Relaxed structures: I41/a CaZnF4(001) on I41/a SrZnF4(001)

1 cell of CaZnF4(001) on 1 of SrZnF4(001), with [100] along [100]; the film is strained by +3.6% and +3.6% in the plane and −2.4% along its normal. The learned potential PET-MAD placed the film on the substrate, for up to three pairs of terminations. DFT then relaxed up to 6 Å on each side of the interface, with the rest of the substrate held and the rest of the film rigid, and the same atoms of each slab alone.

The interface (7 Ca, 56 F, 7 Sr and 14 Zn atoms), relaxed in r2SCAN+rVV10:
84
Lattice="5.4266 0 0 0 5.4266 0 0 0 51.2" pbc="T T F"
F 4.369 1.279 6.619
F 1.059 4.148 6.62
Zn 5.425 0 7.517
Sr 2.713 2.712 7.573
F 1.378 0.928 8.517
F 4.059 4.487 8.525
F 4.037 1.826 9.486
F 1.401 3.589 9.491
Sr 2.713 5.425 10.447
Zn 0 2.714 10.461
F 0.899 1.335 11.448
F 4.529 4.092 11.449
F 3.623 1.348 12.349
F 1.803 4.079 12.349
Sr 0 0 13.351
Zn 2.713 2.713 13.351
F 1.348 1.803 14.354
F 4.079 3.623 14.354
F 4.079 0.91 15.236
F 1.348 4.517 15.236
Zn 2.713 0 16.239
Sr 0 2.713 16.239
F 1.803 1.366 17.241
F 3.623 4.061 17.241
F 4.517 1.366 18.124
F 0.91 4.061 18.124
Zn 0 0 19.126
Sr 2.713 2.713 19.126
F 1.366 0.91 20.129
F 4.061 4.517 20.129
F 4.054 1.802 21.022
F 1.373 3.62 21.02
Zn 0.004 2.704 21.998
Sr 2.716 5.421 22.025
F 0.881 1.327 23.005
F 4.546 4.078 23.004
F 3.583 1.328 23.947
F 1.849 4.064 23.936
Sr 0.005 5.408 24.893
Zn 2.716 2.701 24.976
F 1.306 1.797 25.927
F 4.151 3.572 25.924
F 4.096 0.941 26.772
F 1.371 4.421 26.753
Ca 0.016 2.684 27.676
Zn 2.726 5.394 27.723
F 1.764 1.39 28.626
F 3.699 3.978 28.626
F 4.492 1.38 29.421
F 0.979 3.996 29.41
Ca 2.733 2.682 30.342
Zn 0.019 5.396 30.351
F 1.436 0.918 31.291
F 4.032 4.445 31.291
F 4.038 1.729 32.061
F 1.424 3.636 32.058
Zn 0.021 2.68 33.012
Ca 2.732 5.394 33.011
F 0.973 1.272 33.963
F 4.489 4.082 33.967
F 3.685 1.272 34.724
F 1.776 4.082 34.72
Zn 2.732 2.679 35.676
Ca 0.019 5.392 35.675
F 1.326 1.726 36.629
F 4.135 3.638 36.631
F 4.138 0.922 37.387
F 1.325 4.442 37.39
Ca 0.019 2.68 38.34
Zn 2.734 5.393 38.341
F 1.776 1.369 39.295
F 3.686 3.986 39.292
F 4.495 1.408 40.092
F 0.967 3.949 40.096
Zn 0.022 5.394 40.989
Ca 2.733 2.679 41.051
F 1.469 0.888 41.885
F 3.99 4.484 41.879
F 4.023 1.714 42.856
F 1.444 3.657 42.855
Ca 2.737 5.394 43.614
Zn 0.025 2.679 43.822
F 1.167 1.347 44.558
F 4.315 4.02 44.555

The strained slab of I41/a CaZnF4(001) alone (7 Ca, 28 F and 7 Zn atoms), relaxed in r2SCAN+rVV10:
42
Lattice="5.4266 0 0 0 5.4266 0 0 0 32" pbc="T T F"
F 4.069 1.103 7.144
F 1.404 4.258 7.143
Zn 2.736 5.393 7.884
Ca 0.023 2.681 8.072
F 1.758 1.394 8.827
F 3.715 3.968 8.828
F 4.53 1.414 9.796
F 0.943 3.947 9.795
Ca 2.735 2.679 10.632
Zn 0.021 5.392 10.695
F 1.465 0.915 11.579
F 4.005 4.441 11.58
F 4.04 1.724 12.384
F 1.426 3.631 12.381
Zn 0.022 2.675 13.335
Ca 2.734 5.389 13.334
F 0.974 1.267 14.286
F 4.491 4.078 14.29
F 3.687 1.267 15.047
F 1.778 4.077 15.043
Zn 2.734 2.675 15.999
Ca 0.02 5.388 15.998
F 1.327 1.722 16.952
F 4.136 3.633 16.954
F 4.139 0.917 17.71
F 1.327 4.438 17.713
Ca 0.021 2.676 18.663
Zn 2.735 5.389 18.664
F 1.778 1.364 19.619
F 3.688 3.981 19.615
F 4.497 1.403 20.415
F 0.969 3.944 20.419
Zn 0.024 5.39 21.313
Ca 2.735 2.674 21.374
F 1.47 0.883 22.208
F 3.991 4.479 22.202
F 4.025 1.709 23.179
F 1.445 3.652 23.178
Ca 2.738 5.389 23.937
Zn 0.026 2.675 24.146
F 1.169 1.342 24.881
F 4.317 4.015 24.878
